Relaxed structures: Fddd Sc2Se3(001) on Fd-3m Si(110)

3 cells of Sc2Se3(001) on 6 of Si(110), with [110] along [1-1-2]; the film is strained by +0.2% and −0.1% in the plane and +0.1% along its normal. The learned potential PET-MAD placed the film on the substrate, for up to three pairs of terminations. DFT then relaxed up to 6 Å on each side of the interface, with the rest of the substrate held and the rest of the film rigid, and the same atoms of each slab alone.

The interface (12 H, 48 Sc, 72 Se and 144 Si atoms), relaxed in r2SCAN+rVV10:
276
Lattice="3.8403 5.431 0 -15.3612 10.862 0 0 0 60.48" pbc="T T F"
H 0.008 2.223 7.512
H -5.749 4.58 7.512
H -1.909 4.58 7.512
H 1.932 4.58 7.512
H -7.672 7.654 7.512
H -3.832 7.654 7.512
H 0.008 7.654 7.512
H -13.43 10.011 7.512
H -9.589 10.011 7.512
H -5.749 10.011 7.512
H -11.513 13.085 7.512
H -7.672 13.085 7.512
Si 0.008 1.355 8.729
Si -5.753 5.451 8.728
Si -1.913 5.451 8.728
Si 1.927 5.451 8.728
Si -7.672 6.786 8.729
Si -3.832 6.786 8.729
Si 0.008 6.786 8.729
Si -13.434 10.882 8.728
Si -9.593 10.882 8.728
Si -5.753 10.882 8.728
Si -11.513 12.217 8.729
Si -7.672 12.217 8.729
Si -3.834 2.723 10.628
Si 0.006 2.723 10.628
Si -5.754 4.077 10.627
Si -1.914 4.077 10.627
Si 1.927 4.077 10.627
Si -11.515 8.154 10.628
Si -7.675 8.154 10.628
Si -3.834 8.154 10.628
Si -13.434 9.508 10.627
Si -9.594 9.508 10.627
Si -5.754 9.508 10.627
Si -11.515 13.585 10.628
Si 0.004 1.359 12.541
Si -5.758 5.435 12.542
Si -1.918 5.435 12.542
Si 1.922 5.435 12.542
Si -7.677 6.79 12.541
Si -3.836 6.79 12.541
Si 0.004 6.79 12.541
Si -13.439 10.866 12.542
Si -9.598 10.866 12.542
Si -5.758 10.866 12.542
Si -11.517 12.221 12.541
Si -7.677 12.221 12.541
Si -3.84 2.716 14.455
Si 0 2.716 14.455
Si -5.76 4.073 14.455
Si -1.92 4.073 14.455
Si 1.92 4.073 14.455
Si -11.521 8.147 14.455
Si -7.681 8.146 14.455
Si -3.84 8.146 14.455
Si -13.441 9.504 14.455
Si -9.601 9.504 14.455
Si -5.76 9.504 14.455
Si -11.521 13.578 14.455
Si 0 1.358 16.376
Si -5.76 5.431 16.376
Si -1.92 5.431 16.376
Si 1.92 5.431 16.376
Si -7.681 6.789 16.376
Si -3.84 6.789 16.376
Si 0 6.789 16.376
Si -13.441 10.862 16.376
Si -9.601 10.862 16.376
Si -5.76 10.862 16.376
Si -11.521 12.22 16.376
Si -7.681 12.22 16.376
Si -3.84 2.715 18.296
Si 0 2.716 18.296
Si -5.76 4.073 18.296
Si -1.92 4.073 18.296
Si 1.92 4.073 18.296
Si -11.521 8.146 18.296
Si -7.681 8.146 18.296
Si -3.84 8.146 18.296
Si -13.441 9.504 18.296
Si -9.601 9.504 18.296
Si -5.76 9.504 18.296
Si -11.521 13.578 18.296
Si 0 1.358 20.216
Si -5.76 5.431 20.216
Si -1.92 5.431 20.216
Si 1.92 5.431 20.216
Si -7.681 6.789 20.216
Si -3.84 6.789 20.216
Si 0 6.789 20.216
Si -13.441 10.862 20.216
Si -9.601 10.862 20.216
Si -5.76 10.862 20.216
Si -11.521 12.22 20.216
Si -7.681 12.22 20.216
Si -3.84 2.715 22.136
Si 0 2.716 22.136
Si -5.76 4.073 22.136
Si -1.92 4.073 22.136
Si 1.92 4.073 22.136
Si -11.521 8.146 22.136
Si -7.681 8.146 22.136
Si -3.84 8.146 22.136
Si -13.441 9.504 22.136
Si -9.601 9.504 22.136
Si -5.76 9.504 22.136
Si -11.521 13.578 22.136
Si 0 1.358 24.056
Si -5.76 5.431 24.056
Si -1.92 5.431 24.056
Si 1.92 5.431 24.056
Si -7.681 6.789 24.056
Si -3.84 6.789 24.056
Si 0 6.789 24.056
Si -13.441 10.862 24.056
Si -9.601 10.862 24.056
Si -5.76 10.862 24.056
Si -11.521 12.22 24.056
Si -7.681 12.22 24.056
Si 0.042 2.768 25.991
Si -5.755 4.073 25.977
Si -1.917 4.065 25.967
Si 1.961 4.117 25.956
Si -7.723 8.103 25.956
Si -0.008 8.147 25.976
Si -3.845 8.155 25.967
Si -13.436 9.529 26.015
Si -9.617 9.487 25.974
Si -5.804 9.452 25.991
Si -11.507 13.595 25.974
Si -7.687 13.553 26.015
Si 1.998 5.583 27.774
Si -7.763 6.636 27.774
Si -1.952 5.392 27.889
Si -5.741 5.465 27.882
Si -3.812 6.828 27.888
Si -0.023 6.755 27.881
Si -9.638 10.824 27.902
Si -13.438 10.959 27.931
Si -7.687 12.123 27.931
Si -11.487 12.258 27.901
Si 0.038 1.512 27.998
Si -5.803 10.707 27.999
Si -3.806 2.764 29.735
Si 0.077 3.191 29.73
Si 2.103 4.355 29.688
Si -7.869 7.864 29.688
Si -11.478 8.207 29.722
Si -5.843 9.028 29.73
Si -1.96 9.455 29.735
Si -9.65 14.874 29.722
Si -9.543 9.578 29.863
Si -11.584 13.503 29.863
Si -2.004 4.265 29.967
Si -3.762 7.955 29.968
Se -5.444 5.193 31.826
Se -0.325 7.026 31.826
Se -13.209 10.544 31.841
Se -7.92 12.538 31.842
Sc -2.884 6.109 31.886
Sc -9.218 8.078 32.008
Sc -11.912 15.004 32.008
Se 0.768 3.154 32.111
Se -6.537 9.066 32.111
Se -2.25 4.325 33.806
Sc 0.319 5.139 33.827
Se 2.816 6.01 33.83
Se -8.585 6.209 33.83
Sc -6.088 7.081 33.827
Se -3.519 7.894 33.806
Sc -0.964 8.825 33.785
Sc -8.645 14.256 33.838
Se -9.925 9.814 33.898
Sc -7.374 10.718 33.869
Sc -13.756 12.363 33.869
Se -11.206 13.267 33.899
Se 0.948 3.334 35.702
Se -5.415 5.2 35.655
Sc -2.884 6.109 35.699
Se -0.355 7.019 35.655
Sc -9.247 7.954 35.733
Se -6.718 8.886 35.702
Se -13.178 10.568 35.726
Se -7.953 12.513 35.726
Sc -11.883 15.127 35.733
Se -2.276 4.318 37.675
Se 2.904 6.09 37.673
Se -3.496 7.901 37.673
Sc -0.965 8.827 37.65
Se -9.896 9.711 37.673
Sc -7.365 10.637 37.65
Se -4.836 11.56 37.675
Sc -13.766 12.447 37.65
Se -11.236 13.37 37.675
Sc -1.605 2.489 39.539
Sc -4.166 9.73 39.539
Sc -10.566 11.54 39.539
Se 0.962 3.377 39.562
Se -5.438 5.187 39.562
Sc -2.884 6.112 39.587
Se -0.332 7.036 39.562
Sc -9.285 7.923 39.587
Se -6.733 8.846 39.562
Se -13.133 10.656 39.562
Se -7.998 12.428 39.562
Sc -11.845 15.164 39.587
Se -0.954 0.712 41.45
Se -2.258 4.268 41.453
Se -3.514 7.953 41.45
Sc -0.965 8.827 41.474
Se -9.914 9.763 41.45
Sc -7.366 10.637 41.474
Se -4.819 11.509 41.453
Sc -13.766 12.448 41.474
Se -11.219 13.319 41.453
Sc -1.606 2.49 43.407
Se 0.943 3.363 43.431
Se -5.458 5.173 43.431
Se -0.315 7.051 43.43
Se -6.716 8.861 43.43
Sc -4.166 9.731 43.407
Se -13.116 10.671 43.43
Sc -10.566 11.541 43.407
Se -8.018 12.414 43.431
Se -0.974 0.699 45.318
Se -2.238 4.281 45.32
Sc 0.314 5.208 45.294
Sc -6.086 7.019 45.294
Se -3.534 7.941 45.318
Sc -12.487 8.829 45.294
Sc -0.966 8.825 45.345
Se -9.934 9.751 45.318
Sc -7.367 10.635 45.345
Se -4.798 11.522 45.32
Sc -13.767 12.445 45.345
Se -11.199 13.333 45.32
Sc -1.606 2.489 47.232
Se 0.925 3.414 47.206
Se -5.475 5.224 47.206
Se -0.297 6.998 47.21
Se -6.698 8.808 47.21
Sc -4.166 9.731 47.232
Se -13.098 10.618 47.21
Sc -10.566 11.541 47.232
Se -8.035 12.466 47.206
Sc 0.312 5.205 49.086
Sc -6.089 7.015 49.086
Sc -8.649 14.256 49.086
Se -2.204 4.29 49.178
Se -8.605 6.1 49.178
Se 2.833 6.118 49.181
Se -3.568 7.928 49.181
Se -9.968 9.738 49.181
Se -11.165 13.342 49.178
Se 0.981 3.349 50.986
Se -5.42 5.16 50.986
Se -0.358 7.066 50.985
Se -6.758 8.876 50.985
Se -13.159 10.687 50.985
Se -7.98 12.401 50.986
Sc -1.607 2.493 51.137
Sc -2.89 6.114 51.13
Sc -9.291 7.924 51.13
Sc -4.167 9.734 51.137
Sc -10.567 11.544 51.137
Sc -11.851 15.165 51.13
Sc 0.309 5.209 52.62
Sc -6.091 7.019 52.62
Sc -8.651 14.26 52.62
Se -2.095 4.362 52.994
Se 2.713 6.045 52.997
Se -8.495 6.172 52.994
Se -3.687 7.855 52.997
Se -10.088 9.666 52.997
Se -11.055 13.413 52.994

The strained slab of Fddd Sc2Se3(001) alone (48 Sc and 72 Se atoms), relaxed in r2SCAN+rVV10:
120
Lattice="3.8403 5.431 0 -15.3612 10.862 0 0 0 34.56" pbc="T T F"
Se 1.109 3.459 6.725
Se -5.289 5.27 6.725
Se -0.483 6.946 6.725
Se -6.881 8.758 6.724
Se -13.29 10.565 6.725
Se -7.844 12.514 6.726
Sc -2.886 6.11 7.076
Sc -9.284 7.921 7.076
Sc -11.851 15.16 7.076
Sc 0.313 5.204 8.593
Sc -6.087 7.015 8.592
Sc -0.965 8.825 8.584
Sc -7.365 10.636 8.584
Sc -13.767 12.445 8.584
Sc -8.647 14.256 8.593
Se -0.992 0.711 8.727
Se -2.22 4.264 8.725
Se -3.551 7.953 8.727
Se -9.951 9.763 8.727
Se -4.779 11.505 8.725
Se -11.181 13.315 8.725
Se 0.995 3.377 10.534
Se -5.405 5.188 10.534
Se -0.364 7.028 10.534
Se -6.764 8.839 10.534
Se -13.165 10.649 10.535
Se -7.965 12.429 10.535
Sc -2.884 6.108 10.636
Sc -9.284 7.918 10.636
Sc -11.845 15.159 10.636
Se -2.274 4.316 12.513
Se 2.906 6.088 12.511
Se -3.494 7.899 12.511
Sc -0.963 8.825 12.488
Se -9.895 9.709 12.511
Sc -7.364 10.635 12.488
Se -4.834 11.558 12.513
Sc -13.764 12.446 12.488
Se -11.234 13.368 12.513
Sc -1.603 2.487 14.377
Se 0.964 3.375 14.4
Se -5.436 5.185 14.4
Sc -2.882 6.11 14.425
Se -0.331 7.034 14.4
Sc -9.283 7.921 14.425
Se -6.731 8.844 14.4
Sc -4.164 9.728 14.377
Se -13.132 10.655 14.4
Sc -10.564 11.538 14.377
Se -7.997 12.426 14.4
Sc -11.843 15.162 14.425
Se -0.952 0.71 16.288
Se -2.257 4.266 16.291
Se -3.512 7.951 16.288
Sc -0.963 8.825 16.312
Se -9.913 9.762 16.288
Sc -7.364 10.636 16.312
Se -4.817 11.507 16.291
Sc -13.764 12.446 16.312
Se -11.217 13.318 16.291
Sc -1.604 2.488 18.245
Sc -4.164 9.729 18.245
Sc -10.565 11.539 18.245
Se 0.945 3.361 18.268
Se -5.456 5.171 18.268
Se -0.313 7.049 18.268
Se -6.714 8.859 18.268
Se -13.114 10.669 18.268
Se -8.016 12.413 18.268
Sc 0.316 5.206 20.132
Sc -6.084 7.017 20.132
Sc -8.645 14.258 20.132
Se -0.972 0.697 20.157
Se -2.236 4.279 20.158
Se -3.532 7.939 20.157
Sc -0.965 8.823 20.183
Se -9.933 9.749 20.157
Sc -7.365 10.633 20.183
Se -4.797 11.521 20.158
Sc -13.766 12.444 20.183
Se -11.197 13.331 20.158
Se 0.927 3.412 22.044
Se -5.473 5.222 22.044
Se -0.295 6.996 22.048
Se -6.696 8.806 22.048
Se -13.096 10.617 22.048
Se -8.034 12.464 22.044
Sc -1.604 2.488 22.069
Sc -4.164 9.729 22.069
Sc -10.564 11.539 22.069
Sc 0.314 5.203 23.924
Sc -6.087 7.013 23.924
Sc -8.647 14.255 23.924
Se -2.203 4.288 24.016
Se -8.603 6.098 24.016
Se 2.834 6.116 24.019
Se -3.566 7.926 24.019
Se -9.966 9.736 24.019
Se -11.163 13.34 24.016
Se 0.982 3.347 25.824
Se -5.418 5.158 25.824
Se -0.356 7.064 25.823
Se -6.756 8.874 25.823
Se -13.157 10.685 25.823
Se -7.978 12.399 25.824
Sc -1.605 2.491 25.975
Sc -2.889 6.112 25.968
Sc -9.289 7.922 25.968
Sc -4.165 9.732 25.975
Sc -10.566 11.543 25.975
Sc -11.849 15.164 25.968
Sc 0.311 5.207 27.458
Sc -6.089 7.017 27.458
Sc -8.649 14.259 27.458
Se -2.093 4.36 27.832
Se 2.715 6.043 27.835
Se -8.493 6.17 27.832
Se -3.685 7.854 27.835
Se -10.086 9.664 27.835
Se -11.053 13.412 27.832
